Relaxed surfaces of Mo3NbO11 (P21/m)

Miller indices refer to the conventional cell with roughly a = 9.7 Å, b = 5.6 Å, c = 8.9 Å, beta = 111.3°. A slab's termination, or an adsorbate's site, needn't be the most stable one. Unless it was free, the lattice is the bulk crystal's, which may come from another functional.

A (001) slab (6 Mo, 2 Nb and 22 O atoms, net moment 1.2 μB), relaxed in r2SCAN+rVV10 with the first 18 atoms held:
30
Lattice="5.5989 0 0 0 9.7076 0 0 0 23.9857" pbc="T T F"
O 4.199 0.874 6.158
O 1.4 5.518 6.204
Mo 4.199 0.832 7.838
Mo 1.4 5.614 7.882
O 1.4 7.327 8.43
O 0.054 9.694 8.449
O 2.746 9.694 8.449
O 4.199 2.496 8.506
O 2.84 4.786 8.551
O 5.559 4.786 8.551
Nb 1.4 8.868 9.732
Mo 4.199 4.015 9.796
O 1.4 0.829 10.725
O 0 3.21 10.743
O 2.799 3.21 10.743
O 0 8.064 10.743
O 2.799 8.064 10.743
O 4.199 5.591 10.761
Mo 1.4 2.407 11.692
Nb 4.199 7.259 11.762
O 0.04 1.638 12.938
O 2.759 1.638 12.938
O 1.4 3.928 12.979
O 2.854 6.437 13.044
O 5.544 6.437 13.044
O 4.199 8.805 13.056
Mo 4.199 0.811 13.605
Mo 1.4 5.589 13.652
O 4.199 0.906 15.283
O 1.4 5.54 15.332

A (001) slab with H added as an adsorbate (1 H, 12 Mo, 4 Nb and 44 O atoms, net moment 4 μB), relaxed in r2SCAN+rVV10 with the first 36 atoms held:
61
Lattice="-11.1979 0 0 -5.5989 -9.7076 0 0 0 23.9857" pbc="T T F"
O -12.598 -8.834 6.158
O -6.999 -8.834 6.158
O -9.798 -4.19 6.204
O -4.199 -4.19 6.204
Mo -12.598 -8.876 7.838
Mo -6.999 -8.876 7.838
Mo -9.798 -4.094 7.882
Mo -4.199 -4.094 7.882
O -9.798 -2.381 8.43
O -4.199 -2.381 8.43
O -11.144 -0.014 8.449
O -8.452 -0.014 8.449
O -5.545 -0.014 8.449
O -2.853 -0.014 8.449
O -12.598 -7.212 8.506
O -6.999 -7.212 8.506
O -13.957 -4.921 8.551
O -11.238 -4.921 8.551
O -8.358 -4.921 8.551
O -5.639 -4.921 8.551
Nb -9.798 -0.84 9.732
Nb -4.199 -0.84 9.732
Mo -12.598 -5.692 9.796
Mo -6.999 -5.692 9.796
O -15.397 -8.879 10.725
O -9.798 -8.879 10.725
O -13.997 -6.497 10.743
O -11.198 -6.497 10.743
O -8.398 -6.497 10.743
O -5.599 -6.497 10.743
O -11.198 -1.644 10.743
O -8.398 -1.644 10.743
O -5.599 -1.644 10.743
O -2.799 -1.644 10.743
O -12.598 -4.116 10.761
O -6.999 -4.116 10.761
Mo -9.775 -7.276 11.674
Mo -4.219 -7.276 11.673
Nb -12.598 -2.462 11.733
Nb -6.998 -2.504 11.701
O -13.994 -8.087 12.977
O -11.181 -8.07 13.011
O -8.448 -8.051 12.965
O -5.537 -8.058 12.968
O -9.793 -5.731 12.979
O -4.199 -5.735 12.982
O -1.399 -0.876 13.031
O -11.254 -3.244 13.062
O -8.338 -3.208 13.063
O -5.662 -3.215 13.064
O -2.745 -3.245 13.061
O -7.004 -0.809 13.052
Mo -12.59 -8.879 13.634
Mo -6.996 -8.89 13.6
Mo -9.793 -4.08 13.658
Mo -4.205 -4.082 13.658
O -6.989 -8.85 15.286
O -9.796 -4.134 15.344
O -4.199 -4.144 15.344
O -12.555 -8.793 15.484
H -13.208 -9.143 16.102

A (001) slab (12 Mo, 4 Nb and 44 O atoms, net moment 2.6 μB), relaxed in r2SCAN+rVV10 with the first 36 atoms held:
60
Lattice="-11.1979 0 0 -5.5989 -9.7076 0 0 0 23.9857" pbc="T T F"
O -12.598 -8.834 6.158
O -6.999 -8.834 6.158
O -9.798 -4.19 6.204
O -4.199 -4.19 6.204
Mo -12.598 -8.876 7.838
Mo -6.999 -8.876 7.838
Mo -9.798 -4.094 7.882
Mo -4.199 -4.094 7.882
O -9.798 -2.381 8.43
O -4.199 -2.381 8.43
O -11.144 -0.014 8.449
O -8.452 -0.014 8.449
O -5.545 -0.014 8.449
O -2.853 -0.014 8.449
O -12.598 -7.212 8.506
O -6.999 -7.212 8.506
O -13.957 -4.921 8.551
O -11.238 -4.921 8.551
O -8.358 -4.921 8.551
O -5.639 -4.921 8.551
Nb -9.798 -0.84 9.732
Nb -4.199 -0.84 9.732
Mo -12.598 -5.692 9.796
Mo -6.999 -5.692 9.796
O -15.397 -8.879 10.725
O -9.798 -8.879 10.725
O -13.997 -6.497 10.743
O -11.198 -6.497 10.743
O -8.398 -6.497 10.743
O -5.599 -6.497 10.743
O -11.198 -1.644 10.743
O -8.398 -1.644 10.743
O -5.599 -1.644 10.743
O -2.799 -1.644 10.743
O -12.598 -4.116 10.761
O -6.999 -4.116 10.761
Mo -15.397 -7.301 11.693
Mo -9.798 -7.301 11.692
Nb -12.598 -2.45 11.761
Nb -6.999 -2.45 11.761
O -14.039 -8.072 12.938
O -11.156 -8.072 12.939
O -8.44 -8.067 12.939
O -5.558 -8.069 12.938
O -9.8 -5.777 12.979
O -4.197 -5.778 12.979
O -11.252 -3.267 13.045
O -8.343 -3.27 13.044
O -5.653 -3.27 13.044
O -2.744 -3.269 13.044
O -6.998 -0.905 13.059
O -1.402 -0.902 13.057
Mo -12.597 -8.899 13.605
Mo -6.999 -8.897 13.605
Mo -9.798 -4.117 13.653
Mo -4.199 -4.117 13.653
O -12.598 -8.806 15.283
O -6.999 -8.803 15.283
O -9.798 -4.167 15.332
O -4.198 -4.167 15.333
